Relaxed surfaces of FeAlW12 (Cmmm)

Miller indices refer to the conventional cell with roughly a = 30.9 Å, b = 4.5 Å, c = 3.1 Å. A slab's termination, or an adsorbate's site, needn't be the most stable one. Unless it was free, the lattice is the bulk crystal's, which may come from another functional.

A (100) slab with Al4 beyond the crystal's formula (Al6Fe2W24, net moment 4 μB), relaxed in r2SCAN:
32
Lattice="3.1744 0 0 0 8.8514 0 0 0 30.232" pbc="T T F"
Al 1.587 2.364 7.33
Al 1.587 6.482 7.328
Al 0 8.849 7.319
Fe 0 4.422 7.46
W 0 2.201 9.524
W 1.587 4.424 9.46
W 0 6.647 9.525
W 1.587 8.85 9.512
W 0 0 11.742
W 1.587 2.223 11.737
W 0 4.424 11.75
W 1.587 6.627 11.736
W 0 2.21 13.99
W 1.587 4.427 13.986
W 0 6.64 13.991
W 1.587 8.849 13.99
W 0 0.002 16.242
W 1.587 2.214 16.242
W 0 4.423 16.241
W 1.587 6.637 16.246
W 0 2.213 18.49
W 1.587 4.436 18.496
W 0 6.639 18.482
W 1.587 8.841 18.495
W 0 0.011 20.708
W 1.587 2.213 20.72
W 0 4.417 20.707
W 1.587 6.639 20.772
Fe 0 6.641 22.772
Al 0 2.215 22.913
Al 1.587 4.582 22.904
Al 1.587 8.7 22.902

A (100) slab with Al6Fe2 beyond the crystal's formula (Al10Fe6W48, net moment 6.2 μB), relaxed in r2SCAN:
64
Lattice="6.3488 0 0 0 8.8514 0 0 0 30.232" pbc="T T F"
Al 0 0.001 7.272
Al 1.661 2.273 7.349
Al 4.688 2.273 7.349
Al 1.659 6.577 7.348
Al 4.69 6.577 7.348
Fe 3.174 4.425 7.438
Fe 0 4.424 7.453
Fe 3.174 8.848 7.452
W 1.592 4.426 9.448
W 4.757 4.426 9.448
W 1.599 0 9.461
W 4.75 0 9.461
W 0 2.202 9.522
W 0 6.65 9.524
W 3.174 2.216 9.559
W 3.174 6.636 9.557
W 0 0.001 11.749
W 3.174 -0.001 11.731
W 1.583 2.218 11.732
W 4.766 2.218 11.732
W 0 4.425 11.746
W 1.583 6.634 11.731
W 4.766 6.634 11.731
W 3.174 4.427 11.754
W 1.587 -0.001 13.986
W 4.762 -0.001 13.986
W 0 2.213 13.996
W 3.174 2.208 13.988
W 1.587 4.426 13.988
W 4.761 4.426 13.988
W 0 6.637 13.993
W 3.174 6.643 13.993
W 3.174 0.005 16.244
W 1.587 2.213 16.246
W 4.762 2.213 16.246
W 0 4.426 16.239
W 3.174 4.42 16.239
W 1.587 6.638 16.244
W 4.761 6.638 16.244
W 0 8.85 16.236
W 0 2.211 18.483
W 3.174 2.213 18.501
W 1.583 4.43 18.501
W 4.766 4.43 18.501
W 0 6.639 18.486
W 3.174 6.636 18.478
W 1.583 8.846 18.5
W 4.766 8.846 18.5
W 0 0.011 20.71
W 0 4.414 20.708
W 3.174 4.427 20.675
W 3.174 8.848 20.673
W 1.599 2.212 20.771
W 4.75 2.212 20.771
W 1.592 6.638 20.784
W 4.757 6.638 20.784
Fe 3.174 2.215 22.78
Fe 0 6.64 22.779
Fe 3.174 6.638 22.794
Al 1.659 4.487 22.884
Al 4.69 4.487 22.884
Al 1.661 8.791 22.883
Al 4.688 8.791 22.883
Al 0 2.212 22.96

A (100) slab with Al12W24 beyond the crystal's formula (Al14Fe2W48, net moment 1.9 μB), relaxed in r2SCAN:
64
Lattice="3.1744 0 0 0 17.7028 0 0 0 30.232" pbc="T T F"
Al 1.587 2.153 7.304
Al 0 4.418 7.303
Al 1.587 6.685 7.309
Al 0 8.949 7.319
Al 1.587 11.265 7.338
Al 1.587 15.276 7.334
Al 0 17.593 7.314
Fe 0 13.27 7.473
W 0 2.207 9.497
W 1.587 4.427 9.498
W 0 6.647 9.501
W 1.587 8.865 9.515
W 0 11.058 9.532
W 1.587 13.276 9.47
W 0 15.493 9.53
W 1.587 17.689 9.51
W 0 0.002 11.74
W 1.587 2.211 11.734
W 0 4.427 11.731
W 1.587 6.64 11.737
W 0 8.85 11.745
W 1.587 11.076 11.745
W 1.587 15.477 11.741
W 0 13.275 11.756
W 1.587 0 13.986
W 0 2.218 13.981
W 1.587 4.427 13.982
W 0 6.636 13.986
W 1.587 8.849 13.992
W 0 11.057 13.995
W 1.587 13.277 13.991
W 0 15.494 13.991
W 0 0.007 16.237
W 1.587 2.215 16.24
W 0 4.427 16.246
W 1.587 11.063 16.246
W 0 13.272 16.241
W 1.587 15.489 16.241
W 1.587 6.637 16.25
W 0 8.846 16.251
W 0 2.214 18.487
W 1.587 4.423 18.495
W 0 6.637 18.501
W 1.587 8.853 18.498
W 0 11.062 18.492
W 1.587 13.289 18.491
W 0 15.491 18.476
W 1.587 17.69 18.487
W 0 0.005 20.7
W 1.587 2.199 20.717
W 0 4.417 20.731
W 1.587 6.637 20.734
W 0 8.857 20.735
W 1.587 11.077 20.722
W 0 13.273 20.702
W 1.587 15.491 20.762
Fe 0 15.496 22.759
Al 0 2.115 22.913
Al 1.587 4.379 22.923
Al 0 6.646 22.929
Al 1.587 8.911 22.928
Al 0 11.174 22.918
Al 1.587 13.49 22.898
Al 1.587 17.501 22.895

A (100) slab with Al2Fe2 beyond the crystal's formula (Al4Fe4W24), relaxed in r2SCAN:
32
Lattice="3.1744 0 0 0 8.8514 0 0 0 30.232" pbc="T T F"
Al 1.587 2.213 7.344
Al 1.587 6.638 7.344
Fe 0 -0.001 7.449
Fe 0 4.425 7.449
W 1.587 0 9.436
W 1.587 4.426 9.436
W 0 2.214 9.548
W 0 6.639 9.548
W 0 0 11.749
W 1.587 2.213 11.724
W 0 4.426 11.749
W 1.587 6.638 11.724
W 1.587 0 13.985
W 0 2.213 13.994
W 1.587 4.425 13.985
W 0 6.638 13.994
W 0 0 16.238
W 1.587 2.213 16.247
W 0 4.425 16.238
W 1.587 6.638 16.247
W 1.587 -0.001 18.508
W 0 2.212 18.483
W 1.587 4.425 18.508
W 0 6.638 18.483
W 0 4.424 20.684
W 0 8.85 20.684
W 1.587 2.212 20.796
W 1.587 6.638 20.796
Fe 0 2.213 22.783
Fe 0 6.639 22.783
Al 1.587 0 22.888
Al 1.587 4.425 22.888

A (100) slab with Al4Fe2 beyond the crystal's formula (Al8Fe6W48, net moment 4.8 μB), relaxed in r2SCAN:
62
Lattice="3.1744 0 0 0 17.7028 0 0 0 30.232" pbc="T T F"
Al 1.587 2.178 7.373
Al 1.587 6.344 7.401
Al 1.587 11.358 7.396
Al 1.587 15.53 7.367
Fe 0 0.002 7.469
Fe 0 4.315 7.471
Fe 0 13.388 7.464
W 1.587 8.849 9.422
W 1.587 0.002 9.46
W 1.587 4.381 9.483
W 0 6.648 9.51
W 0 11.052 9.505
W 1.587 13.324 9.474
W 0 2.197 9.572
W 0 15.509 9.566
W 1.587 6.628 11.712
W 0 8.849 11.682
W 1.587 11.072 11.705
W 0 13.277 11.748
W 1.587 15.501 11.749
W 0 0.004 11.776
W 1.587 2.205 11.758
W 0 4.425 11.759
W 1.587 0.004 14.013
W 0 2.217 14.02
W 1.587 4.426 13.997
W 0 6.641 13.978
W 1.587 8.849 13.955
W 0 11.054 13.966
W 1.587 13.274 13.982
W 0 15.492 14.007
W 1.587 6.637 16.235
W 0 8.846 16.212
W 1.587 11.059 16.219
W 0 13.274 16.225
W 0 0.01 16.266
W 1.587 2.215 16.277
W 0 4.422 16.254
W 1.587 15.492 16.25
W 1.587 4.436 18.52
W 0 6.638 18.473
W 1.587 8.858 18.474
W 0 11.06 18.456
W 1.587 13.265 18.483
W 0 15.49 18.484
W 1.587 17.694 18.527
W 0 2.214 18.55
W 0 0.012 20.727
W 0 4.415 20.722
W 1.587 6.682 20.749
W 0 8.866 20.66
W 0 13.257 20.666
W 1.587 2.214 20.81
W 1.587 11.061 20.772
W 1.587 15.443 20.758
Al 1.587 4.72 22.831
Fe 0 6.748 22.761
Fe 0 11.062 22.763
Fe 0 15.379 22.768
Al 1.587 17.408 22.836
Al 1.587 8.886 22.859
Al 1.587 13.237 22.865
